Relaxed structures: P-3m1 MgBr2(0001) on R-3m CsICl2(12-32)

11 cells of MgBr2(0001) on 2 of CsICl2(12-32), with [5-4-10] along [3-2-1-1]; the film is strained by +2.9% and −0.9% in the plane and −0.1% along its normal. The learned potential PET-MAD placed the film on the substrate, for up to three pairs of terminations. DFT then relaxed up to 6 Å on each side of the interface, with the rest of the substrate held and the rest of the film rigid, and the same atoms of each slab alone.

The interface (66 Br, 40 Cl, 20 Cs, 20 I and 33 Mg atoms), relaxed in r2SCAN+rVV10:
179
Lattice="5.8167 8.5779 0 -10.7391 8.5779 0 0 0 50.4" pbc="T T F"
Cl -2.93 4.786 6.501
Cl -5.391 13.364 6.501
I -4.274 6.817 7.223
I 4.004 6.817 7.223
Cs -8.417 6.771 7.586
Cs -0.14 6.771 7.586
Cl -5.614 8.859 8.046
Cl 2.664 8.859 8.046
Cl -9.924 9.757 8.431
Cl -1.647 9.757 8.431
I -0.512 3.172 9.264
I -2.973 11.75 9.264
Cs -7.065 11.758 9.375
Cs 1.213 11.758 9.375
Cl -1.827 5.209 10.151
Cl -4.288 13.787 10.151
Cl -6.461 6.065 10.488
Cl 1.817 6.065 10.488
Cs -3.6 8.162 11.232
Cs 4.678 8.162 11.232
I -7.721 8.143 11.308
I 0.557 8.143 11.308
Cl -8.977 10.217 12.102
Cl -0.699 10.217 12.102
Cl -2.88 2.466 12.425
Cl -5.342 11.044 12.425
I -4.139 4.534 13.232
Cs 0 4.534 13.232
I -6.6 13.112 13.232
Cs -2.461 13.112 13.232
Cl -5.397 6.602 14.039
Cl 2.88 6.602 14.039
Cl -1.762 7.429 14.361
Cl -4.223 16.007 14.361
I -0.559 0.919 15.168
Cs -7.159 9.497 15.168
I -3.02 9.497 15.168
Cs 1.118 9.497 15.168
Cl -1.818 2.987 15.975
Cl -4.279 11.565 15.975
Cl 1.818 3.814 16.298
Cl -0.643 12.392 16.298
Cs -3.58 5.882 17.105
I 0.559 5.882 17.105
Cs -6.041 14.46 17.105
I -1.902 14.46 17.105
Cl -8.977 7.95 17.912
Cl -0.699 7.95 17.912
Cl -5.341 8.777 18.234
Cl 2.936 8.777 18.234
Cs 0 2.267 19.041
I -6.6 10.845 19.041
Cs -2.461 10.845 19.041
I 1.678 10.845 19.041
Cl -5.397 4.335 19.848
Cl 2.88 4.335 19.848
Cl -1.731 5.157 20.197
Cl -4.167 13.74 20.174
I -3.003 7.223 20.989
I -5.433 15.816 20.966
Cs -7.142 7.215 21.112
Cs 1.148 7.209 21.073
Cl -4.273 9.29 21.792
Cl 4.045 9.304 21.769
Cl -8.924 10.174 22.12
Cl -0.689 10.18 22.093
Cs -6.059 12.208 22.823
Cs -3.665 3.637 22.872
I 0.503 3.614 23.051
I -1.963 12.204 23.063
Cl -0.836 5.585 23.934
Cl -3.268 14.191 23.968
Cl 3.256 6.458 24.167
Cl -5.115 6.489 24.344
I 1.862 8.521 24.823
Cs -10.563 8.631 24.811
Cs -2.332 8.582 24.762
I -6.418 8.635 24.98
Cl 0.508 10.55 25.505
Cl -7.681 10.758 25.545
Br -5.103 11.265 28.444
Br -0.923 1.91 28.467
Br -4.356 3.51 28.527
Br 2.161 4.281 28.462
Br -1.282 5.84 28.483
Br -4.731 7.376 28.485
Br -8.23 8.899 28.5
Br -1.654 9.71 28.494
Br -2.005 13.614 28.455
Br -5.486 15.189 28.454
Br 1.794 8.172 28.551
Mg -7.303 11.022 29.912
Mg -4.195 13.344 29.928
Mg 0.001 4.01 29.96
Mg -3.466 5.563 29.991
Mg 3.066 6.335 29.976
Mg -6.934 7.106 29.97
Mg -0.38 7.898 30.017
Mg -10.388 8.669 30
Mg -3.849 9.459 29.974
Mg 2.704 10.25 29.997
Mg -0.735 11.821 29.975
Br 1.266 2.183 31.444
Br -6.039 9.207 31.439
Br -2.933 11.538 31.445
Br -6.381 13.089 31.423
Br -2.171 3.738 31.469
Br -5.663 5.314 31.479
Br 0.89 6.066 31.485
Br -2.572 7.641 31.48
Br 3.991 8.417 31.474
Br 0.511 9.996 31.485
Br -3.309 15.405 31.458
Br -0.968 1.876 34.719
Br 2.124 4.216 34.719
Br -1.334 5.775 34.719
Br -4.792 7.335 34.719
Br 1.757 8.115 34.719
Br -8.249 8.895 34.719
Br -1.7 9.674 34.719
Br -5.158 11.234 34.719
Br 1.391 12.014 34.719
Br -2.066 13.573 34.719
Br -5.524 15.133 34.719
Mg -0.06 3.956 36.206
Mg -3.518 5.516 36.206
Mg 3.031 6.296 36.206
Mg -6.975 7.076 36.206
Mg -0.426 7.855 36.206
Mg -10.433 8.635 36.206
Mg -3.884 9.415 36.206
Mg 2.665 10.195 36.206
Mg -7.342 10.975 36.206
Mg -0.793 11.755 36.206
Mg -4.25 13.314 36.206
Br 1.214 2.138 37.692
Br -2.243 3.698 37.692
Br -5.701 5.257 37.692
Br 0.848 6.037 37.692
Br -2.61 7.597 37.692
Br 3.939 8.376 37.692
Br -6.067 9.156 37.692
Br 0.482 9.936 37.692
Br -2.976 11.496 37.692
Br -6.433 13.055 37.692
Br -3.342 15.395 37.692
Br -1.008 1.845 40.932
Br 2.084 4.184 40.932
Br -1.374 5.744 40.932
Br -4.832 7.303 40.932
Br 1.717 8.083 40.932
Br -8.289 8.863 40.932
Br -1.74 9.643 40.932
Br -5.198 11.203 40.932
Br 1.351 11.982 40.932
Br -2.106 13.542 40.932
Br -5.564 15.102 40.932
Mg -0.1 3.924 42.416
Mg -3.558 5.484 42.416
Mg 2.991 6.264 42.416
Mg -7.015 7.043 42.416
Mg -0.466 7.823 42.416
Mg -10.473 8.603 42.416
Mg -3.924 9.383 42.416
Mg 2.625 10.163 42.416
Mg -7.381 10.943 42.416
Mg -0.832 11.722 42.416
Mg -4.29 13.282 42.416
Br 1.169 2.103 43.91
Br -2.289 3.663 43.91
Br -5.746 5.222 43.91
Br 0.803 6.002 43.91
Br -2.655 7.562 43.91
Br 3.894 8.342 43.91
Br -6.113 9.121 43.91
Br 0.437 9.901 43.91
Br -3.021 11.461 43.91
Br -6.479 13.02 43.91
Br -3.387 15.36 43.91

The strained slab of P-3m1 MgBr2(0001) alone (66 Br and 33 Mg atoms), relaxed in r2SCAN+rVV10:
99
Lattice="5.8167 8.5779 0 -10.7391 8.5779 0 0 0 28.8" pbc="T T F"
Br -0.912 1.946 6.694
Br -4.37 3.506 6.695
Br 2.18 4.287 6.693
Br -1.277 5.845 6.694
Br -4.737 7.404 6.694
Br 1.813 8.184 6.694
Br -8.193 8.964 6.695
Br -1.643 9.745 6.694
Br -5.102 11.303 6.693
Br -2.011 13.643 6.694
Br -5.468 15.202 6.693
Mg -0.007 4.027 8.185
Mg -3.465 5.587 8.186
Mg 3.084 6.367 8.186
Mg -6.923 7.146 8.186
Mg -0.374 7.927 8.186
Mg -10.381 8.705 8.186
Mg -3.831 9.486 8.185
Mg 2.717 10.266 8.186
Mg -7.289 11.046 8.185
Mg -0.741 11.826 8.186
Mg -4.199 13.383 8.185
Br 1.265 2.202 9.669
Br -2.191 3.763 9.669
Br -5.65 5.322 9.671
Br 0.899 6.102 9.67
Br -2.559 7.662 9.67
Br 3.99 8.441 9.671
Br -6.016 9.221 9.669
Br 0.532 10.002 9.67
Br -2.926 11.56 9.67
Br -6.383 13.12 9.671
Br -3.293 15.457 9.669
Br -0.957 1.875 12.916
Br 2.135 4.214 12.916
Br -1.323 5.774 12.916
Br -4.78 7.334 12.916
Br 1.769 8.113 12.916
Br -8.238 8.893 12.916
Br -1.689 9.673 12.916
Br -5.147 11.233 12.916
Br 1.402 12.012 12.916
Br -2.055 13.572 12.916
Br -5.513 15.132 12.916
Mg -0.049 3.955 14.403
Mg -3.506 5.515 14.403
Mg 3.043 6.294 14.403
Mg -6.964 7.074 14.403
Mg -0.415 7.854 14.403
Mg -10.422 8.634 14.403
Mg -3.873 9.414 14.403
Mg 2.676 10.193 14.403
Mg -7.33 10.973 14.403
Mg -0.781 11.753 14.403
Mg -4.239 13.313 14.403
Br 1.225 2.137 15.889
Br -2.232 3.696 15.889
Br -5.69 5.256 15.889
Br 0.859 6.036 15.889
Br -2.598 7.595 15.889
Br 3.951 8.375 15.889
Br -6.056 9.155 15.889
Br 0.493 9.935 15.889
Br -2.965 11.494 15.889
Br -6.422 13.054 15.889
Br -3.331 15.393 15.889
Br -0.997 1.843 19.129
Br 2.095 4.183 19.129
Br -1.363 5.742 19.129
Br -4.82 7.302 19.129
Br 1.729 8.082 19.129
Br -8.278 8.862 19.129
Br -1.729 9.642 19.129
Br -5.187 11.201 19.129
Br 1.362 11.981 19.129
Br -2.095 13.541 19.129
Br -5.553 15.1 19.129
Mg -0.089 3.923 20.614
Mg -3.546 5.482 20.614
Mg 3.003 6.262 20.614
Mg -7.004 7.042 20.614
Mg -0.455 7.822 20.614
Mg -10.461 8.602 20.614
Mg -3.913 9.382 20.614
Mg 2.636 10.161 20.614
Mg -7.37 10.941 20.614
Mg -0.821 11.721 20.614
Mg -4.279 13.28 20.614
Br 1.18 2.102 22.107
Br -2.277 3.661 22.107
Br -5.735 5.221 22.107
Br 0.814 6.001 22.107
Br -2.644 7.56 22.107
Br 3.905 8.34 22.107
Br -6.101 9.12 22.107
Br 0.448 9.9 22.107
Br -3.01 11.459 22.107
Br -6.467 13.019 22.107
Br -3.376 15.358 22.107
